Relaxed structures from a DFT study of antisite disorder in PtSi (Pnma); long-range order parameter 0.76, where 1 is ordered and 0 random

They can include metastable forms, forms that only their symmetry keeps from distorting, and reference structures, such as a clean host or a free molecule. Many lattices were held, and may come from another functional. Learned potentials proposed many of the starting structures, and made any amorphous part.

A periodic cell (100 Pt and 100 Si atoms), relaxed in PBEsol with the lattice free:
200
Lattice="5.5435 3.4877 -12.0566 11.2243 6.9534 6.0868 5.8464 -14.3076 0.0373" pbc="T T T"
Si 7.51 -1.245 -11.428
Pt 11.405 -9.762 -10.932
Pt 11.395 -6.447 -10.849
Si 7.671 0.937 -10.543
Pt 8.376 4.486 -10.365
Pt 8.678 -2.923 -10.107
Pt 8.672 -6.456 -9.959
Si 10.388 -4.653 -9.491
Si 10.192 6.041 -9.514
Si 10.125 -1.111 -9.414
Si 10.234 2.401 -9.398
Si 10.401 -8.149 -9.326
Si 6.785 -3.011 -8.718
Si 12.455 -10.05 -8.632
Si 12.415 -6.38 -8.558
Si 12.325 -2.893 -8.537
Si 12.2 0.576 -8.528
Si 6.177 0.73 -8.52
Pt 8.041 2.202 -8.532
Si 12.087 4.175 -8.469
Si 17.933 -6.5 -8.353
Pt 14.114 -8.088 -7.999
Pt 14.223 -4.551 -7.971
Pt 8.53 -8.235 -7.759
Pt 8.622 -4.512 -7.772
Pt 14.155 -1.107 -7.788
Pt 13.996 2.443 -7.756
Pt 13.851 5.878 -7.753
Si 8.645 -0.371 -7.674
Pt 5.217 2.591 -7.475
Pt 6.278 -1.221 -7.331
Si 11.703 -8.247 -7.22
Pt 16.97 -4.632 -7.152
Pt 11.354 -1.203 -7.169
Pt 11.324 2.281 -7.171
Pt 11.073 5.998 -7.187
Pt 11.408 -4.724 -7.147
Pt 16.969 -1.128 -7.113
Pt 16.659 2.555 -7.099
Pt 9.233 3.926 -6.87
Si 15.17 -6.429 -6.64
Si 9.487 -6.375 -6.46
Si 15.183 -2.898 -6.503
Si 9.587 -2.749 -6.452
Si 14.658 7.784 -6.478
Si 20.745 -2.835 -6.443
Si 3.729 0.636 -6.35
Si 15.058 0.667 -6.44
Si 14.967 4.229 -6.377
Si 9.389 -10.09 -6.331
Si 9.161 1.547 -6.275
Pt 18.947 2.075 -5.884
Si 13.214 -4.922 -5.564
Si 13.721 -9.092 -5.477
Si 7.586 -8.257 -5.496
Si 7.471 -4.583 -5.51
Si 13.148 -1.197 -5.47
Si 12.798 5.76 -5.466
Si 18.679 -4.732 -5.442
Si 7.793 -1.087 -5.449
Si 18.746 -1.046 -5.399
Si 12.995 2.449 -5.438
Pt 7.187 2.777 -5.374
Pt 11.341 -9.37 -5.14
Pt 5.929 -6.55 -5.044
Pt 5.77 0.345 -5.049
Pt 11.066 4.168 -4.923
Pt 11.342 -6.453 -4.815
Pt 16.721 -6.547 -4.824
Pt 11.402 -2.82 -4.824
Pt 16.988 -2.819 -4.811
Pt 6.094 -2.633 -4.798
Pt 16.807 0.503 -4.761
Pt 11.281 0.764 -4.761
Pt 16.844 4.245 -4.771
Si 16.354 7.586 -4.666
Si 14.076 -6.968 -4.483
Pt 14.245 -3.169 -4.264
Pt 8.575 -6.31 -4.162
Si 4.1 -1.269 -4.231
Pt 14.044 0.589 -4.152
Pt 8.545 0.691 -4.155
Si 13.621 7.541 -4.185
Pt 8.646 -9.85 -4.051
Pt 19.765 -2.956 -4.099
Pt 8.696 -2.912 -4.086
Pt 14.074 4.098 -4.146
Pt 3.185 0.966 -3.877
Si 15.778 9.677 -3.734
Pt 4.742 -4.684 -3.563
Si 10.384 -4.632 -3.468
Pt 5.24 2.677 -3.527
Si 16.049 -4.704 -3.376
Si 15.668 -1.199 -3.366
Si 10.262 -1.02 -3.43
Si 15.927 2.366 -3.449
Pt 8.619 4.255 -3.396
Si 10.326 -8.168 -3.338
Si 10.565 5.935 -3.259
Si 10.332 2.513 -3.19
Si 15.888 5.738 -3.121
Si 6.997 -13.127 -2.743
Si 6.457 0.785 -2.673
Si 6.761 -9.778 -2.558
Si 6.639 -6.089 -2.614
Si 12.468 -3.054 -2.624
Si 12.18 -6.531 -2.474
Si 17.883 -2.873 -2.541
Si 6.676 -2.739 -2.492
Si 17.912 0.54 -2.529
Si 12.257 0.769 -2.471
Si 12.304 -9.984 -2.4
Pt 18.053 -6.124 -2.39
Pt 12.031 4.217 -2.368
Pt 14.271 -7.584 -2.133
Si 19.833 -4.637 -2.132
Pt 13.955 6.187 -2.005
Pt 2.976 -1.022 -1.862
Pt 8.334 -0.918 -1.887
Pt 8.519 -8.026 -1.785
Pt 14.072 -4.674 -1.81
Pt 8.546 -4.515 -1.814
Pt 14.118 2.231 -1.843
Pt 8.863 -11.578 -1.716
Pt 8.432 1.9 -1.729
Pt 2.93 -4.789 -1.536
Si 11.692 -1.278 -1.377
Pt 14.122 -0.696 -1.402
Pt 5.892 -11.572 -1.195
Pt 5.771 -7.993 -1.158
Pt 11.345 -4.704 -1.174
Pt 16.9 -1.212 -1.218
Pt 17.027 2.312 -1.185
Pt 5.675 -0.963 -1.081
Pt 5.839 -4.438 -1.013
Pt 16.687 -4.234 -0.995
Pt 11.19 2.132 -0.87
Pt 10.921 6.316 -0.927
Si 11.567 -8.271 -0.775
Pt 5.809 2.624 -0.732
Si 3.96 -2.817 -0.595
Si 3.991 0.838 -0.588
Pt 9.249 4.248 -0.641
Si 9.511 -6.255 -0.457
Si 9.688 -9.737 -0.415
Si 3.869 -6.661 -0.384
Si 15.277 -6.239 -0.403
Si 14.915 -2.722 -0.367
Pt 9.965 -2.421 -0.338
Pt 15.201 4.42 -0.336
Si 9.684 0.332 -0.229
Si 12.894 3.83 -0.189
Si 15.13 1.073 0
Pt 19.102 -5.027 0.101
Si 1.801 -0.63 0.229
Si 13.695 -8.376 0.296
Si 7.75 -11.544 0.409
Si 7.593 -8.02 0.497
Si 13.121 -4.724 0.512
Si 7.694 -4.412 0.466
Si 7.493 -1.098 0.481
Si 7.857 2.522 0.489
Pt 13.051 6.169 0.642
Si 13.062 -0.654 0.853
Pt 11.328 -6.407 1.17
Pt 5.844 -6.343 1.225
Si 11.716 -10.132 1.288
Pt 16.94 -6.25 1.326
Pt 5.514 -2.835 1.286
Pt 5.627 0.653 1.32
Pt 16.783 -2.645 1.356
Pt 11.055 4.284 1.439
Si 11.286 -2.815 1.533
Pt 11.299 0.925 1.637
Pt 8.612 -9.754 1.793
Pt 14.126 -6.515 1.844
Pt 13.751 -2.806 1.832
Pt 8.571 -6.198 1.857
Pt 8.42 0.662 1.927
Pt 8.387 -2.742 1.96
Si 13.74 1.498 1.971
Pt 8.282 4.312 2.063
Pt 13.755 3.883 2.173
Si 10.513 -8.293 2.441
Si 10.196 6.203 2.526
Si 15.978 -4.497 2.592
Si 10.421 -4.647 2.655
Si 10.278 -1.02 2.674
Si 16.012 -0.9 2.717
Si 10.135 2.64 2.828
Si 12.392 -6.353 3.519
Pt 13.865 -0.502 3.522
Si 12.094 4.51 3.712
Si 11.991 1.045 3.952
Si 12.671 -2.635 4.088
Pt 14.24 -4.563 4.23
Pt 14.247 -8.142 4.287
Pt 11.262 6.565 4.712
Pt 11.159 2.879 5.258
Si 15.279 -2.762 5.68

A periodic cell (100 Pt and 100 Si atoms), relaxed in PBEsol with the lattice free:
200
Lattice="-5.6459 3.5662 12.1535 11.408 -7.4316 6.2237 10.9544 10.3863 -0.0635" pbc="T T T"
Si 7.294 6.145 0.368
Pt 5.469 4.369 1.075
Si 0.109 0.375 1.31
Pt 2.596 0.669 1.741
Pt 8.201 4.376 1.745
Pt 8.336 7.827 1.741
Si 4.322 2.574 2.456
Pt 4.652 -1.135 2.736
Si 10.249 5.838 2.713
Si 10.369 8.971 2.664
Pt 10.85 2.152 2.766
Si 6.576 1.339 3.315
Si 8.681 2.605 3.278
Si 6.439 4.47 3.393
Si 6.491 7.918 3.432
Si 6.451 -2.665 3.514
Pt 12.043 7.499 3.607
Si 0.957 0.838 3.657
Si 12.054 3.828 3.83
Pt 8.248 6.037 4.089
Pt 8.37 9.416 4.105
Si 2.862 -1.405 4.201
Pt 2.611 2.584 4.209
Pt 13.855 5.486 4.294
Pt 14.14 2.231 4.43
Pt 8.558 -4.402 4.507
Pt 8.306 -1.07 4.582
Si 5.911 -0.387 4.609
Pt 5.315 2.876 4.692
Pt 5.5 6.211 4.733
Pt -0.07 2.703 4.873
Pt 16.697 5.941 4.923
Si 10.992 -4.231 5.057
Pt 10.817 5.493 5.115
Pt 10.996 9.512 5.065
Pt 16.933 2.278 5.169
Si 3.405 0.658 5.361
Pt 11.447 1.968 5.462
Pt 9.046 3.262 5.483
Si 3.576 4.519 5.484
Si 9.226 11.234 5.485
Si 14.775 7.362 5.625
Si 9.385 7.622 5.558
Pt 10.172 -6.421 5.688
Si 15.109 0.443 5.709
Si 15.153 4.04 5.762
Pt 10.852 -0.892 5.871
Si 9.125 0.917 5.906
Si 9.254 -2.654 6.276
Si 6.943 2.665 6.421
Si 7.404 5.941 6.388
Si 19.011 2.204 6.537
Si 12.727 5.719 6.49
Si 12.805 9.126 6.526
Si 7.236 9.487 6.509
Si 13.121 -1.311 6.579
Si 1.796 2.639 6.636
Si 13.196 -4.882 6.707
Si 7.455 -4.417 6.737
Pt 5.386 0.777 6.708
Si 13.332 2.353 6.718
Si 7.033 -1.053 6.787
Pt 5.408 4.625 7.003
Pt -0.245 4.535 7.205
Pt 11.481 -3.325 7.266
Pt 0.007 0.943 7.254
Pt 5.588 7.699 7.284
Pt 5.578 -2.887 7.415
Pt 16.908 0.397 7.362
Pt 11.023 7.526 7.383
Si 16.969 3.752 7.468
Pt 10.999 4.049 7.543
Si 11.394 0.763 7.592
Pt 8.181 11.395 7.732
Pt 2.734 0.564 7.764
Pt 2.542 4.627 7.765
Pt 8.302 7.745 7.796
Pt 19.384 4.103 7.873
Pt 8.08 4.215 7.867
Pt 13.787 7.381 7.948
Pt 14.135 -3.071 8.03
Pt 13.975 0.486 8.006
Pt 13.865 4.251 7.967
Si 8.501 0.257 8.195
Pt 2.646 7.683 8.214
Si -1.098 2.724 8.404
Si 4.473 -1.02 8.501
Pt 4.332 2.671 8.524
Si 4.424 9.474 8.479
Pt 8.725 -3.529 8.595
Pt 10.345 -1.186 8.579
Si 10.087 9.468 8.571
Si 10.583 -5.096 8.671
Si 15.875 -1.286 8.723
Si 15.819 5.579 8.667
Si 4.437 6.036 8.694
Si 15.958 2.129 8.813
Si 10.047 5.761 8.864
Si 6.019 1.017 9.016
Si 10.237 2.472 9.127
Si 6.235 4.051 9.432
Si 6.444 11.191 9.449
Si 1.072 0.584 9.51
Si 0.839 4.385 9.467
Si 6.519 7.673 9.52
Si 12.127 -2.89 9.653
Si 6.587 -2.833 9.66
Pt 8.026 2.104 9.705
Si 12.088 7.446 9.668
Si 12.207 4.088 9.757
Si 12.273 0.515 9.888
Si 18.372 4.012 9.999
Pt 8.036 5.914 10.043
Pt 8.185 9.597 9.996
Pt 14.055 2.446 10.136
Pt 13.954 -1.358 10.183
Pt 2.701 9.623 10.243
Pt 8.243 -1.271 10.298
Pt 2.665 5.919 10.414
Pt 2.783 -1.176 10.516
Pt -2.385 2.27 10.484
Pt 14.075 5.911 10.462
Si 0.07 2.42 10.607
Pt 2.555 2.511 10.56
Pt 5.532 -0.745 10.726
Si 8.893 -4.487 10.81
Pt 5.473 9.391 10.78
Pt 5.434 5.916 10.942
Pt -0.136 6.132 10.889
Pt 5.686 12.83 10.918
Pt 5.537 2.239 11.003
Pt 16.833 5.621 10.972
Si 11.144 9.241 11.028
Pt 16.987 2.328 11.053
Pt 11.27 5.791 11.109
Pt 11.201 -1.204 11.192
Pt 11.481 2.331 11.226
Pt 9.269 3.881 11.419
Si 3.631 7.806 11.619
Si 3.714 11.374 11.57
Si 4.517 -2.768 11.67
Si 15.034 3.965 11.709
Si 3.77 4.154 11.735
Si -1.864 4.266 11.68
Pt 9.332 7.758 11.652
Si 9.262 10.816 11.747
Si 3.689 0.791 11.755
Pt 9.185 0.874 11.836
Pt 14.926 0.556 11.851
Si 9.24 -2.516 12.09
Si 7.323 -0.522 12.438
Si 7.567 2.505 12.358
Si 7.592 5.592 12.395
Si 13.154 -1.017 12.55
Si 7.36 8.964 12.49
Si 1.683 6.069 12.628
Si 13.287 1.998 12.742
Si 1.19 2.48 12.736
Si 13.056 5.795 12.748
Si 7.401 12.577 12.652
Si 7.473 -4.501 12.913
Si 2.124 -1.151 12.88
Pt 5.747 4.004 13.037
Pt 5.493 10.912 13.116
Pt 5.351 7.843 13.23
Pt 0.192 0.28 13.263
Pt -0.087 4.563 13.289
Pt 16.815 3.97 13.432
Pt 11.288 0.548 13.527
Pt 5.513 0.881 13.463
Pt 11.255 4.107 13.516
Pt 11.239 7.576 13.593
Si 5.458 -2.723 13.876
Pt 2.696 4.082 13.941
Pt 8.297 10.71 13.882
Pt 7.814 -2.387 14.028
Pt 14.045 3.912 14.028
Pt 8.027 7.23 14.141
Pt 2.752 0.957 14.165
Pt 8.446 4.074 14.168
Pt 13.938 7.513 14.223
Pt 8.348 0.371 14.457
Si 10.074 2.289 14.645
Si 10.094 5.827 14.747
Si 10.184 -1.199 14.829
Si 4.442 -0.786 14.805
Si 9.973 9.137 14.819
Si 4.416 2.737 14.88
Si 15.855 5.636 14.952
Si 12.205 4.059 15.713
Si 12.156 0.509 15.798
Si 6.508 1.014 15.791
Pt 6.4 3.439 15.788
Si 12.191 7.626 15.905
Si 6.485 -2.818 16.242
Pt 13.944 5.631 16.359
Pt 8.439 -1.462 16.641
Pt 8.624 2.138 16.605
Pt 11.344 2.337 17.107
Si 9.472 0.371 17.864

A periodic cell (100 Pt and 100 Si atoms), relaxed in PBEsol with the lattice free:
200
Lattice="-11.2917 -3.5495 -6.1147 -5.5932 7.1879 12.0759 -0.0778 14.2149 -5.9763" pbc="T T T"
Si -8.161 11.655 -10.343
Si -10.31 8.094 -8.747
Pt -9.131 10.242 -8.735
Si -10.339 4.497 -8.591
Si -10.678 11.944 -8.608
Pt -8.356 6.091 -7.833
Si -7.676 8.405 -7.558
Pt -11.521 9.96 -7.368
Pt -11.201 6.437 -7.346
Pt -10.79 2.637 -7.224
Pt -5.841 13.157 -7.237
Pt -11.628 13.287 -6.903
Pt -5.574 9.853 -6.843
Si -13.266 11.543 -6.51
Si -7.319 4.494 -6.43
Si -7.61 11.383 -6.441
Pt -9.063 9.572 -6.056
Si -9.49 6.266 -5.573
Si -9.628 13.242 -5.579
Si -4.002 13.389 -5.57
Si -9.481 -0.935 -5.509
Si -9.373 2.624 -5.415
Si -3.749 9.824 -5.406
Si -6.392 8.031 -5.241
Pt -11.27 0.833 -5.128
Pt -11.328 8.111 -5.043
Pt -11.613 -2.214 -4.835
Pt -5.575 4.406 -4.786
Pt -11.393 11.419 -4.818
Pt -5.721 11.67 -4.772
Pt -11.002 4.455 -4.697
Si -0.498 11.775 -4.488
Pt -8.615 15.094 -4.291
Pt -8.355 0.834 -4.18
Pt -2.929 7.948 -4.237
Pt -2.908 11.672 -4.176
Pt -14.222 11.767 -4.203
Pt -3.216 15.193 -4.192
Pt -8.341 4.407 -4.133
Pt -8.511 11.671 -4.104
Pt -14.197 15.062 -4.135
Pt -8.577 7.858 -4.018
Si -12.431 9.639 -3.571
Si -6.863 9.789 -3.601
Si -6.718 13.494 -3.567
Si -6.582 -0.801 -3.493
Si -6.638 2.609 -3.467
Si -6.816 6.196 -3.527
Si -12.283 13.211 -3.456
Si -12.035 2.557 -3.44
Pt -12.723 6.271 -3.396
Si -1.312 13.71 -3.406
Si -12.289 -0.424 -3.341
Pt -1.078 6.268 -3.276
Si -1.19 9.706 -3.307
Si -5.038 7.777 -3.186
Si -10.628 7.778 -2.734
Si -10.355 11.413 -2.609
Si -4.653 0.924 -2.494
Si -4.747 11.533 -2.538
Si -10.341 15.066 -2.484
Pt -10.492 1.087 -2.438
Si -10.233 4.347 -2.434
Si -4.793 4.397 -2.44
Si -4.742 15.116 -2.379
Pt -8.507 -1.06 -1.881
Pt -3.353 6.269 -1.886
Si -3.159 8.844 -1.877
Pt -8.436 13.576 -1.908
Pt -8.382 2.733 -1.792
Pt -14.107 9.908 -1.833
Pt -8.486 9.875 -1.81
Pt -14.108 13.348 -1.82
Pt -8.541 6.142 -1.74
Pt -2.984 13.214 -1.7
Si -2.126 3.346 -1.563
Pt -14.112 16.678 -1.604
Pt -5.536 9.487 -1.546
Si -13.245 4.909 -1.412
Pt -11.297 9.596 -1.283
Pt -5.924 6.281 -1.212
Pt -11.218 13.188 -1.239
Pt -11.189 6.16 -1.058
Pt -5.723 13.205 -1.107
Pt -11.312 16.851 -1.123
Pt -5.799 16.905 -1.114
Pt -5.62 2.593 -1.044
Si -1.232 0.543 -0.883
Pt -11.528 3.104 -0.691
Si -7.57 0.793 -0.591
Pt -1.518 7.836 -0.57
Si -7.647 11.734 -0.563
Si -13.065 0.958 -0.457
Si -13.086 7.98 -0.471
Si -7.565 8.059 -0.525
Si -13.105 11.576 -0.502
Si -7.458 4.44 -0.426
Si -1.647 5.344 -0.414
Si -1.894 11.379 -0.347
Si -12.932 14.928 -0.341
Si -7.674 15.102 -0.259
Pt -14.796 6.338 -0.132
Si -3.579 2.774 0.224
Pt -3.411 9.677 0.343
Si -9.461 2.704 0.425
Si -4.024 6.288 0.414
Si -15.063 13.336 0.446
Si -15.081 9.877 0.501
Si -9.415 10.023 0.48
Si -5.369 11.057 0.464
Si -4.011 16.972 0.527
Si -9.423 6.319 0.583
Si -4.001 13.535 0.578
Si -9.649 16.993 0.554
Pt -9.066 13.05 0.82
Si -14.756 16.736 0.848
Pt -11.322 11.342 1.024
Pt -5.7 7.939 1.098
Pt -11.168 8.038 1.147
Pt -11.099 14.845 1.12
Si -5.619 1.157 1.185
Pt -5.671 4.534 1.184
Pt -5.746 15.121 1.218
Pt -11.335 0.866 1.256
Si -12.029 4.358 1.306
Si -14.467 4.558 1.365
Pt -2.858 4.536 1.766
Pt -8.519 4.468 1.855
Pt -2.605 7.479 1.868
Pt -13.921 8.188 1.926
Pt -8.415 8.225 1.853
Pt -7.413 11.103 1.873
Pt -14.016 11.609 1.864
Pt -13.934 14.778 1.892
Pt -8.555 18.712 1.904
Pt -3.298 11.847 2.011
Pt -8.461 15.59 2.019
Si -7.18 13.49 2.381
Si -6.711 2.738 2.546
Si -6.72 6.261 2.504
Si -12.332 6.391 2.488
Si -12.399 2.506 2.649
Si -12.141 9.822 2.577
Si -11.929 13.106 2.64
Si -6.632 17.088 2.606
Pt -12.149 16.748 2.751
Si -6.276 9.403 3.043
Si -4.482 7.797 3.276
Pt -9.819 11.819 3.289
Si -5.358 11.898 3.278
Si -10.359 4.4 3.365
Si -10.268 7.967 3.444
Si -15.818 8.093 3.365
Si -10.442 18.539 3.446
Si -15.459 4.309 3.46
Si -4.674 4.454 3.462
Si -10.403 15.291 3.521
Si -4.784 18.967 3.461
Si -3.67 10.038 3.608
Si -4.712 15.212 3.572
Si -8.614 9.891 4.071
Pt -8.472 2.667 4.196
Pt -2.948 2.773 4.182
Pt -2.792 6.137 4.241
Pt -8.484 6.222 4.162
Pt -13.988 6.384 4.281
Pt -13.774 9.944 4.28
Pt -8.511 13.98 4.298
Pt -8.387 17.074 4.393
Pt -16.724 6.158 4.615
Pt -11.221 6.209 4.769
Pt -5.662 6.263 4.765
Pt -11.072 9.777 4.869
Pt -5.576 17.103 4.868
Pt -5.597 13.525 5.002
Pt -11.241 13.57 5.142
Si -5.797 10.202 5.343
Si -13.052 4.429 5.371
Si -7.583 8.068 5.416
Pt -7.725 11.628 5.512
Si -7.633 18.968 5.547
Si -7.484 4.493 5.575
Si -12.973 8.124 5.606
Pt -5.413 19.998 5.586
Si -7.246 15.321 5.717
Si -3.855 6.135 6.448
Si -9.328 9.988 6.505
Si -9.406 6.299 6.551
Si -9.283 13.181 6.584
Pt -5.713 8.248 6.843
Pt -5.621 4.546 7.105
Pt -11.266 4.613 7.066
Pt -11.156 8.062 7.2
Pt -5.467 11.709 7.238
Pt -5.466 15.397 7.275
Pt -8.445 8.17 7.815
Pt -8.394 11.23 8.301
Si -6.396 9.816 8.458
Pt -6.186 6.653 9.046
Pt -8.626 6.488 10.245
